Relaxed surfaces of Ba8Ti6O21 (P4/nmm)

Miller indices refer to the conventional cell with roughly a = 5.6 Å, c = 30.4 Å. A slab's termination, or an adsorbate's site, needn't be the most stable one. Unless it was free, the lattice is the bulk crystal's, which may come from another functional.

A (001) slab (16 Ba, 42 O and 12 Ti atoms), relaxed in r2SCAN+rVV10+U with the first 46 atoms held:
70
Lattice="5.6169 0 0 0 5.6169 0 0 0 43.8945" pbc="T T F"
Ti 1.404 1.404 13.715
O 0.001 0.001 13.796
O 2.808 0.001 13.796
O 0.001 2.808 13.796
O 2.808 2.808 13.796
Ti 4.213 4.213 13.823
Ba 4.213 1.404 15.837
Ba 1.404 4.213 15.837
O 4.213 4.213 15.765
O 1.404 1.404 15.868
O 0 0 17.828
O 2.808 0 17.828
Ti 1.404 1.404 17.755
O 0 2.808 17.828
O 2.808 2.808 17.828
Ti 4.213 4.213 17.894
Ba 4.213 1.404 19.843
Ba 1.404 4.213 19.843
O 4.213 4.213 19.794
O 1.404 1.404 19.885
Ti 1.404 1.404 21.775
O 0 0 21.852
O 2.808 0 21.852
O 0 2.808 21.852
O 2.808 2.808 21.852
Ti 4.213 4.213 21.927
O 4.213 4.213 23.818
O 1.404 1.404 23.908
Ba 4.213 1.404 23.863
Ba 1.404 4.213 23.863
Ti 1.404 1.404 25.8
O 0 0 25.875
O 2.809 0 25.875
O 0 2.809 25.875
O 2.809 2.809 25.875
Ti 4.213 4.213 25.951
O 4.213 4.213 27.841
O 1.404 1.404 27.933
Ba 4.213 1.404 27.884
Ba 1.404 4.213 27.884
Ti 1.404 1.404 29.832
O 0 0 29.898
O 2.809 0 29.898
O 0 2.809 29.898
O 2.809 2.809 29.898
Ti 4.213 4.213 29.972
O 4.213 1.404 7.924
O 1.404 4.213 7.924
Ba 1.404 1.404 8.716
Ba 4.213 4.213 8.887
O 4.213 1.404 9.403
O 1.404 4.213 9.403
O 1.404 1.404 11.817
O 4.213 4.213 11.775
Ba 4.213 1.404 11.921
Ba 1.404 4.213 11.921
O 1.404 1.404 31.938
Ba 4.213 1.404 31.881
Ba 1.404 4.213 31.881
O 4.213 4.213 31.866
Ti 1.404 1.404 33.924
O 2.816 2.816 33.942
O 5.609 2.816 33.942
O 2.816 5.609 33.942
O 5.609 5.609 33.942
Ti 4.213 4.213 33.999
Ba 4.213 1.404 35.829
Ba 1.404 4.213 35.829
O 1.404 1.404 35.859
O 4.213 4.213 35.882

A (210) slab (80 Ba, 210 O and 60 Ti atoms), relaxed in r2SCAN+rVV10+U with the first 128 atoms held:
350
Lattice="12.5597 0 0 0 30.4623 0 0 0 28.3602" pbc="T T F"
O 5.652 0.045 12.296
Ba 11.932 0 12.296
Ti 5.652 1.936 12.296
Ba 11.932 4.02 12.296
O 5.652 4.07 12.296
Ti 5.652 5.969 12.296
Ba 11.932 8.027 12.296
O 5.652 8.098 12.296
Ti 5.652 10.04 12.296
Ba 11.932 11.954 12.296
O 5.652 12.131 12.296
O 11.932 14.499 12.296
Ba 5.652 14.917 12.296
O 11.932 15.963 12.296
O 5.652 18.454 12.296
Ba 11.932 18.509 12.296
Ti 5.652 20.314 12.296
Ba 11.932 22.436 12.296
O 5.652 22.467 12.296
Ti 5.652 24.354 12.296
Ba 11.932 26.442 12.296
O 5.652 26.484 12.296
Ti 5.652 28.375 12.296
O 1.256 2.012 12.924
O 7.536 2.012 12.924
O 1.256 6.035 12.924
O 7.536 6.035 12.924
O 1.256 10.067 12.923
O 7.537 10.067 12.924
O 1.256 20.395 12.925
O 7.535 20.395 12.924
O 1.256 24.427 12.925
O 7.535 24.427 12.924
O 1.256 28.451 12.924
O 7.536 28.451 12.924
Ba 3.14 0 13.552
Ti 9.42 2.088 13.552
Ba 3.14 4.02 13.552
O 9.42 3.978 13.552
Ti 9.42 6.108 13.552
Ba 3.14 8.027 13.552
O 9.42 7.995 13.552
Ti 9.42 10.148 13.552
Ba 3.14 11.954 13.552
O 9.42 12.009 13.552
O 3.14 14.499 13.552
Ba 9.42 15.545 13.552
O 3.14 15.963 13.552
O 9.42 18.331 13.552
Ba 3.14 18.509 13.552
Ti 9.42 20.423 13.552
Ba 3.14 22.436 13.552
O 9.42 22.364 13.552
Ti 9.42 24.493 13.552
Ba 3.14 26.442 13.552
O 9.42 26.393 13.552
Ti 9.42 28.526 13.552
O 9.42 30.418 13.552
O 5.024 2.012 14.18
O 11.303 2.012 14.18
O 5.024 6.035 14.181
O 11.303 6.035 14.18
O 5.024 10.067 14.181
O 11.303 10.067 14.18
O 5.024 20.395 14.179
O 11.305 20.395 14.18
O 5.024 24.427 14.18
O 11.304 24.427 14.18
O 5.024 28.451 14.18
O 11.304 28.451 14.18
O 0.628 0.045 14.808
Ba 6.908 0 14.808
Ti 0.628 1.936 14.808
Ba 6.908 4.02 14.808
O 0.628 4.07 14.808
Ti 0.628 5.969 14.808
Ba 6.908 8.027 14.808
O 0.628 8.098 14.808
Ti 0.628 10.04 14.808
Ba 6.908 11.954 14.808
O 0.628 12.131 14.808
O 6.908 14.499 14.808
Ba 0.628 14.917 14.808
O 6.908 15.963 14.808
O 0.628 18.454 14.808
Ba 6.908 18.509 14.808
Ti 0.628 20.314 14.808
Ba 6.908 22.436 14.808
O 0.628 22.467 14.808
Ti 0.628 24.354 14.808
Ba 6.908 26.442 14.808
O 0.628 26.484 14.808
Ti 0.628 28.375 14.808
O 2.512 2.012 15.436
O 8.792 2.012 15.436
O 2.512 6.035 15.436
O 8.792 6.035 15.436
O 2.513 10.067 15.436
O 8.792 10.067 15.435
O 2.511 20.395 15.436
O 8.791 20.395 15.437
O 2.511 24.427 15.436
O 8.792 24.427 15.437
O 2.512 28.451 15.436
O 8.792 28.451 15.436
Ba 10.676 0 16.064
Ti 4.396 2.088 16.064
O 4.396 3.978 16.064
Ba 10.676 4.02 16.064
Ti 4.396 6.108 16.064
O 4.396 7.995 16.064
Ba 10.676 8.027 16.064
Ti 4.396 10.148 16.064
O 4.396 12.009 16.064
Ba 10.676 11.954 16.064
O 10.676 14.499 16.064
Ba 4.396 15.545 16.064
O 10.676 15.963 16.064
O 4.396 18.331 16.064
Ba 10.676 18.509 16.064
Ti 4.396 20.423 16.064
O 4.396 22.364 16.064
Ba 10.676 22.436 16.064
Ti 4.396 24.493 16.064
O 4.396 26.393 16.064
Ba 10.676 26.442 16.064
Ti 4.396 28.526 16.064
O 4.396 30.418 16.064
O 5.9 24.936 7.722
O 6.096 27.72 7.761
O 6.284 3.119 7.853
O 5.431 6.03 7.876
O 5.333 10.233 7.91
O 11.597 1.966 7.976
O 11.546 10.211 8.042
O 6.295 19.035 8.009
O 11.557 20.327 7.996
O 11.569 24.422 7.987
O 6.628 0.08 8.297
O 6.639 22.217 8.273
Ba 0.73 8.272 8.402
Ba 0.556 22.385 8.482
Ba 0.71 0.032 8.572
Ba 0.646 3.994 8.558
Ti 6.921 6.443 8.64
Ba 0.673 12.067 8.583
Ba 0.576 18.46 8.57
Ti 7.011 24.036 8.612
Ba 0.652 26.324 8.575
Ti 7.089 1.853 8.66
O 7.008 8.236 8.662
Ti 6.891 10.324 8.678
Ti 7.069 20.451 8.678
Ti 7.065 28.754 8.663
O 8.768 5.857 8.827
O 6.913 12.281 8.814
Ba 6.773 14.7 8.776
O 0.593 14.528 9
O 0.528 15.986 8.98
O 8.801 24.471 9.039
O 8.855 2.049 9.133
O 8.817 20.287 9.146
O 8.884 28.449 9.07
O 2.462 2.055 9.176
O 2.316 6.061 9.176
O 2.396 10.082 9.18
O 8.874 10.197 9.165
O 2.52 20.353 9.183
O 2.474 24.457 9.184
O 2.52 28.481 9.186
O 11.856 6.477 9.293
Ti 10.746 1.863 9.499
Ba 4.444 4.073 9.453
Ba 4.34 8.164 9.483
Ti 10.674 24.324 9.492
Ba 4.492 26.39 9.458
Ti 10.652 10.509 9.564
Ti 10.729 20.287 9.555
Ti 10.346 5.67 9.732
O 10.764 26.543 9.715
O 10.769 30.406 9.697
Ba 4.305 0.005 9.772
O 10.802 3.939 9.779
Ba 4.317 11.884 9.764
O 10.823 12.323 9.81
O 10.814 18.403 9.85
Ba 4.424 18.517 9.766
Ba 4.272 22.443 9.759
O 10.746 22.442 9.764
Ti 10.61 28.382 9.905
O 4.479 14.453 9.959
Ba 10.844 15.168 9.96
O 4.678 15.912 10.016
O 12.554 28.473 10.186
O 6.323 24.359 10.348
O 0.028 1.99 10.435
O 6.303 2.012 10.373
O 6.386 6.036 10.414
O 0.05 20.406 10.438
O 6.29 20.399 10.371
O 0.038 24.473 10.438
O 6.318 28.513 10.382
O 12.502 10.01 10.452
O 6.301 10.135 10.451
O 8.181 15.966 10.948
Ti 1.869 20.323 10.949
Ti 1.858 24.372 10.943
Ti 1.957 28.369 10.943
O 1.895 0.054 11.002
Ti 1.869 1.994 10.965
O 1.76 4.129 10.98
Ti 2.101 6.068 10.994
O 1.79 7.979 10.989
Ti 1.813 10.113 10.997
O 1.83 12.025 11.003
Ba 2.015 15.387 11.023
O 1.927 18.368 11.001
O 1.904 22.445 10.999
Ba 8.221 26.342 11.003
O 1.895 26.495 11.004
Ba 8.26 0.045 11.122
Ba 8.145 3.933 11.095
Ba 8.177 8.166 11.081
Ba 8.205 12 11.143
O 8.187 14.511 11.091
Ba 8.303 18.496 11.092
Ba 8.328 22.415 11.118
O 10.031 6.064 11.535
O 3.826 2.051 11.635
O 3.842 6.057 11.561
O 3.783 10.045 11.633
O 10.046 10.039 11.646
O 3.828 20.421 11.642
O 3.844 24.443 11.64
O 10.044 28.436 11.644
O 3.816 28.494 11.634
O 10.006 1.975 11.741
O 10.016 20.38 11.726
O 10 24.444 11.718
O 0.048 6.018 16.642
O 0.032 10.082 16.634
O 0.041 28.488 16.619
O 0.003 2.027 16.716
O 6.231 1.969 16.726
O 6.203 6.019 16.72
O 6.22 10.042 16.719
O 0.002 20.423 16.714
O 6.265 20.417 16.728
O 6.222 28.412 16.725
O 0.017 24.398 16.825
O 6.206 24.406 16.799
Ba 1.72 8.048 17.242
Ba 1.843 18.463 17.218
Ba 1.788 30.417 17.238
Ba 1.745 11.966 17.269
Ba 8.033 15.076 17.337
O 1.861 15.951 17.269
Ba 1.87 22.296 17.279
Ba 1.903 26.529 17.265
Ti 8.091 2.093 17.417
O 8.153 3.968 17.356
Ba 1.827 4.12 17.357
Ti 8.19 6.09 17.417
O 8.144 8.018 17.361
Ti 8.179 10.139 17.411
O 8.12 12.095 17.359
O 1.866 14.496 17.412
O 8.217 18.437 17.358
Ti 8.234 20.35 17.363
O 8.258 22.483 17.371
Ti 7.947 24.394 17.367
O 8.288 26.333 17.38
Ti 8.179 28.468 17.395
O 8.153 30.409 17.358
O 10.009 5.99 17.922
O 9.998 10.056 17.922
O 3.747 20.328 17.91
O 10.105 20.452 17.908
O 3.662 24.426 17.947
O 10.02 28.473 17.925
O 3.73 1.95 17.978
O 3.725 6.104 18.012
O 3.758 10.064 17.989
O 3.745 28.45 17.987
O 10.054 1.989 18.174
O 5.37 14.55 18.344
Ba 11.763 15.294 18.4
O 5.569 16.009 18.401
Ti 11.998 2.08 18.456
O 11.793 12.059 18.51
O 11.843 3.919 18.645
Ba 5.776 8.019 18.601
O 11.861 8.02 18.596
Ba 5.624 11.946 18.594
O 11.784 18.139 18.55
Ba 5.731 18.579 18.597
Ti 12.261 24.792 18.628
O 11.806 26.523 18.581
Ba 5.743 30.457 18.588
O 11.838 0.056 18.664
Ti 11.879 10.175 18.805
Ti 11.956 19.953 18.797
Ba 5.556 4.072 18.903
Ti 11.934 6.139 18.868
Ba 5.707 22.299 18.877
Ba 5.604 26.39 18.907
Ti 11.861 28.6 18.862
O 10.751 23.986 19.067
O 7.527 1.982 19.174
O 7.574 6.005 19.176
O 7.528 10.11 19.177
O 1.231 10.176 19.214
O 1.174 20.265 19.195
O 7.652 20.381 19.18
O 7.732 24.401 19.184
O 1.192 28.413 19.227
O 7.586 28.407 19.184
O 1.164 2.013 19.29
O 1.247 5.991 19.321
O 9.519 14.476 19.38
O 9.454 15.935 19.36
O 3.135 18.181 19.547
O 1.28 24.605 19.533
Ba 3.274 15.763 19.584
Ti 2.983 1.708 19.698
Ti 3.036 6.426 19.748
Ti 2.978 10.012 19.682
Ti 3.157 20.138 19.682
O 3.04 22.226 19.698
Ti 3.127 24.02 19.72
Ti 2.959 28.61 19.7
Ba 9.396 4.139 19.785
Ba 9.472 12.003 19.791
Ba 9.375 18.395 19.777
Ba 9.402 26.468 19.802
Ba 9.338 30.431 19.788
Ba 9.491 8.077 19.878
Ba 9.318 22.19 19.958
O 3.409 8.245 20.087
O 3.42 30.382 20.063
O 11.062 20.251 20.318
O 11.039 6.04 20.373
O 11.051 10.135 20.364
O 3.753 11.428 20.351
O 4.715 20.229 20.45
O 11.011 28.496 20.385
O 4.617 24.432 20.485
O 3.763 27.343 20.507
O 3.952 2.743 20.599
O 4.148 5.526 20.638

A (213) slab (80 Ba, 210 O and 60 Ti atoms), relaxed in r2SCAN+rVV10+U with the first 136 atoms held:
350
Lattice="12.5597 0 0 -2.5119 31.3805 0 0 0 28.8598" pbc="T T F"
Ti 8.164 5.047 12.136
O 3.14 15.547 12.126
O -1.884 26.183 12.083
Ba 4.396 26.153 12.09
Ba 9.42 15.374 12.169
O -0.001 28.237 12.221
O 6.28 28.237 12.222
Ba 8.164 30.343 12.347
Ti -0.628 9.398 12.353
O 0.628 19.568 12.425
O 1.884 30.295 12.359
O 0 1.063 12.474
O 6.28 1.063 12.475
Ba 6.908 19.162 12.526
Ba 1.884 3.167 12.601
O 8.164 3.21 12.59
Ti 3.14 13.516 12.629
Ti -1.884 24.093 12.6
O 3.768 5.27 12.727
O 10.048 5.27 12.728
O 0.628 18.147 12.777
Ti 1.884 28.452 12.815
O 11.932 7.33 12.865
Ba 5.652 7.371 12.855
O 1.255 9.478 12.981
O 7.536 9.478 12.981
Ba 4.396 22.34 13.033
O 10.676 22.287 13.046
Ti 8.164 1.14 13.102
O 3.14 11.631 13.095
Ba 9.42 11.562 13.112
O 5.025 13.693 13.232
O 11.304 13.693 13.231
O -0.001 24.323 13.189
O 6.279 24.323 13.191
Ti 11.932 5.495 13.319
O 1.884 26.385 13.327
Ba 8.164 26.454 13.309
Ba 0.628 15.676 13.388
O 6.908 15.729 13.375
O 3.768 28.538 13.441
O 10.048 28.538 13.44
Ti 3.14 9.564 13.606
O 4.396 19.869 13.645
Ba -0.628 30.645 13.567
O 5.652 30.686 13.556
O 3.768 1.365 13.694
O 10.047 1.365 13.694
O 11.932 3.425 13.831
Ba 5.652 3.469 13.82
Ti 6.908 13.923 13.822
Ti 1.884 24.5 13.793
O 1.256 5.572 13.947
O 7.536 5.572 13.947
Ba 10.676 18.854 13.896
O 4.396 18.448 13.996
O 3.14 7.721 14.062
Ba 9.42 7.673 14.074
Ti 5.652 28.618 14.068
O 5.024 9.779 14.2
O 11.304 9.779 14.199
Ti 11.932 1.589 14.285
O 6.908 11.833 14.339
Ba 0.628 11.863 14.331
O 1.884 22.469 14.295
Ba 8.164 22.642 14.252
O 3.769 24.625 14.409
O 10.048 24.624 14.408
O 2.512 13.995 14.452
O 8.791 13.995 14.451
Ba -0.628 26.756 14.529
O 5.652 26.786 14.521
Ti 3.14 5.65 14.574
Ba 4.396 15.977 14.607
O 10.676 16.15 14.565
O 1.256 28.84 14.66
O 7.535 28.84 14.66
Ti 6.908 10.001 14.792
Ba 3.14 30.946 14.786
O 9.42 30.899 14.798
O 1.256 1.667 14.913
O 7.536 1.667 14.913
O 8.164 20.171 14.864
O 3.14 3.814 15.029
Ba 9.42 3.77 15.04
Ba 1.884 19.765 14.964
Ti 5.652 24.696 15.038
Ti 10.676 14.119 15.067
O 5.024 5.874 15.166
O 11.304 5.874 15.166
O 8.164 18.75 15.215
O 6.908 7.934 15.303
Ba 0.628 7.975 15.293
Ti 9.42 29.055 15.254
O 2.512 10.081 15.42
O 8.791 10.081 15.419
Ti 3.14 1.743 15.541
O 10.676 12.234 15.533
Ba -0.628 22.944 15.472
O 5.652 22.89 15.485
Ba 4.396 12.165 15.55
O 1.256 24.926 15.629
O 7.535 24.926 15.628
O 0.001 14.296 15.67
O 6.28 14.296 15.669
Ba 3.14 27.057 15.748
Ti 6.908 6.098 15.757
O 1.884 16.332 15.813
Ba 8.164 16.279 15.827
O 9.42 26.988 15.765
O -1.255 29.142 15.879
O 5.024 29.142 15.879
Ti 10.676 10.168 16.045
Ba 6.908 31.248 16.005
O 0.628 31.289 15.995
O 5.024 1.968 16.132
O 11.304 1.968 16.132
O -0.628 20.473 16.083
Ti 9.42 25.103 16.231
O 6.908 4.028 16.269
Ba 0.628 4.072 16.259
Ti 1.884 14.526 16.26
Ba 5.652 19.457 16.334
O 2.512 6.175 16.386
O 8.792 6.175 16.385
O -0.628 19.051 16.435
Ba 4.396 8.276 16.512
O 10.676 8.324 16.501
Ti 0.628 29.221 16.506
O 0.001 10.382 16.638
O 6.28 10.382 16.638
Ti 6.908 2.192 16.724
O 9.42 23.073 16.734
Ba 3.14 23.245 16.691
O 1.884 12.436 16.777
Ba 8.164 12.467 16.77
O 5 0.857 7.339
O -0.048 9.052 7.799
O -1.611 23.738 8.065
O 2.692 12.495 8.386
O 4.02 23.119 8.448
O 2.786 29.282 8.38
Ti 3.275 31.14 8.394
Ba 10.664 14.617 8.496
Ba 5.593 25.228 8.464
O 10.349 17.087 8.629
O 7.685 27.199 8.633
O 4.382 14.546 8.707
Ba 9.452 29.355 8.692
O 7.565 0.01 8.798
Ba 3.246 2.157 8.813
O 9.281 12.57 8.801
O 1.343 0.078 8.908
O 0.334 6.189 8.936
Ti 0.799 8.067 8.896
O 2.928 26.045 8.91
O 9.413 1.994 8.966
Ti 4.314 12.789 9.036
Ti -0.516 22.949 9.147
O 5.134 4.286 9.158
Ba 6.978 6.484 9.236
Ba 10.666 10.468 9.178
Ba 8.114 17.424 9.247
O 2.589 8.465 9.252
Ti 3.307 27.703 9.285
O 8.829 8.459 9.433
O 6.286 12.698 9.424
Ba 5.63 21.419 9.372
Ti 9.369 0.364 9.522
O 4.388 10.573 9.46
O 1.279 23.426 9.494
O 7.431 23.42 9.523
Ba 9.479 25.417 9.527
Ba 1.931 14.978 9.597
O -0.844 21.21 9.555
O -0.317 12.703 9.657
O 5.061 27.624 9.69
O 0.537 2.823 9.766
O 8.271 14.831 9.84
O 1.59 17.411 9.753
O -1.296 27.678 9.8
O 7.043 29.663 9.803
Ti 0.815 4.598 9.856
Ba 0.519 29.719 9.932
O 5.016 0.331 9.999
O 11.311 0.335 9.957
Ba 7.012 2.645 10.035
Ti 4.353 8.866 10.024
Ti 7.968 12.911 9.985
Ba -0.62 18.477 9.972
Ti 3.126 23.25 9.985
O 5.873 19.012 10.107
O 2.549 4.667 10.238
Ti 7.039 27.795 10.208
O 4.521 6.771 10.326
O 8.72 4.799 10.356
O 6.256 8.822 10.44
Ba 1.838 11.021 10.394
Ti 0.594 0.472 10.487
Ba 10.556 6.762 10.453
O 0.059 8.719 10.501
O 3.264 21.57 10.638
Ba 9.349 21.741 10.622
Ti 4.523 4.918 10.711
O 8.263 10.974 10.723
O 5.763 17.676 10.673
O -1.208 23.732 10.749
O 3.796 13.042 10.847
O 4.967 23.843 10.755
Ba 0.681 25.801 10.812
O 6.893 25.804 10.84
O -0.852 14.983 10.899
O 2.494 27.943 10.94
Ti 8.141 9.071 10.996
Ba 5.629 15.136 10.95
O 8.816 27.944 10.99
O -1.89 30.072 11.097
O 2.542 0.807 11.218
O 9.318 19.279 11.249
Ba 4.498 30.031 11.228
O 8.787 0.729 11.262
O 4.407 2.769 11.332
Ba 10.664 2.846 11.254
Ti 6.863 23.886 11.259
Ti -0.44 13.251 11.371
Ba 3.144 18.384 11.37
O -0.011 4.968 11.461
O 6.27 4.965 11.521
Ti -1.882 27.971 11.551
Ba 1.996 7.066 11.729
O 8.121 7.105 11.663
O 10.147 9.139 11.744
O 3.749 9.175 11.731
O 9.252 17.904 11.744
Ti 4.366 1.008 11.847
O 6.853 21.921 11.77
O -0.664 11.23 11.867
Ba 5.69 11.28 11.87
O 1.297 13.407 11.914
Ba 0.702 21.983 11.9
O 8.836 24.028 11.917
O 2.48 24.065 11.944
O 7.603 13.334 11.994
O 3.724 14.591 16.943
O 10.079 14.555 16.915
O -1.297 25.212 16.945
O 4.957 25.285 16.866
Ti 10.705 6.23 17.013
Ba -0.702 16.637 16.959
Ba 6.87 27.339 16.99
O 0.664 27.39 16.993
Ba 0.516 0.173 17.131
O 5.706 16.698 17.09
O 3.308 20.715 17.116
O 8.811 29.444 17.129
O 2.413 29.48 17.116
O 6.951 0.133 17.197
O 8.801 2.274 17.339
Ti 1.882 10.648 17.309
O 2.523 2.271 17.399
O 10.665 4.47 17.528
Ba 9.415 20.235 17.489
Ti 0.44 25.369 17.489
Ba 4.407 4.392 17.605
O -0.03 6.431 17.641
O 6.284 6.51 17.598
Ba 8.061 8.588 17.632
Ti 5.697 14.733 17.601
O 3.242 19.34 17.61
O 1.89 8.547 17.763
O 3.743 10.676 17.87
O 10.066 10.676 17.92
Ba 6.931 23.483 17.909
Ti 4.419 29.548 17.864
Ba -0.681 12.818 18.048
O 5.667 12.815 18.019
O 0.852 23.636 17.96
O 8.764 25.577 18.013
Ti 10.548 2.321 18.148
O 7.593 14.776 18.104
O 1.208 14.887 18.111
O 4.296 27.646 18.137
Ba 3.21 16.879 18.238
O 9.296 17.049 18.221
O 6.797 20.943 18.187
Ba 4.516 0.477 18.407
Ti 1.918 6.767 18.373
O 6.304 29.798 18.42
O -0.059 29.901 18.358
O 10.55 0.468 18.534
O 6.352 2.44 18.504
Ba -1.838 27.598 18.466
O -0.037 2.572 18.622
Ti 5.521 10.825 18.652
Ba 8.059 4.593 18.825
O 6.686 19.607 18.753
Ti 8.207 29.753 18.836
O 3.761 6.904 18.902
O 10.056 6.907 18.861
Ba -0.519 8.9 18.928
Ti 9.434 15.369 18.875
Ba 0.62 20.142 18.888
Ti 4.592 25.708 18.875
Ti 1.697 2.641 19.004
O 4.288 23.788 19.02
O 1.975 4.415 19.094
O 5.516 8.956 19.057
O 1.296 10.941 19.06
O -1.59 21.208 19.106
O 7.499 10.995 19.17
O 0.317 25.917 19.202
Ti 5.702 6.875 19.338
Ba 3.081 13.202 19.333
O 5.129 15.199 19.337
O 0.844 17.409 19.305
Ba 10.628 23.641 19.263
O 11.281 15.193 19.366
O 6.273 25.921 19.436
O 8.172 28.046 19.4
O 3.731 30.16 19.427
Ba 6.93 17.2 19.488
Ba 8.094 0.754 19.624
Ti 9.252 10.916 19.575
Ba 4.446 21.195 19.613
O 9.971 30.154 19.608
O 9.937 2.952 19.701
Ti 0.516 15.671 19.713
Ba 1.894 28.152 19.682
Ti 8.246 25.83 19.823
O 2.178 1.049 19.924
O 5.659 5.245 19.894
O 9.632 12.574 19.949
Ba 11.826 5.081 20.047
O 1.169 7.16 19.952
Ti -0.799 30.552 19.964
O 7.506 7.228 20.062
O 3.279 26.05 20.059
Ba 3.108 9.265 20.168
O 4.875 11.42 20.226
O 2.21 21.532 20.231
O 8.178 24.073 20.153
Ba 6.967 13.392 20.396
O 8.539 15.5 20.412
Ba 1.896 24.002 20.364
Ti 9.284 7.479 20.466
O 9.774 9.337 20.48
O 9.868 26.124 20.474
O 1.611 14.881 20.795
O 0.048 29.568 21.061
O 10.072 6.381 21.521
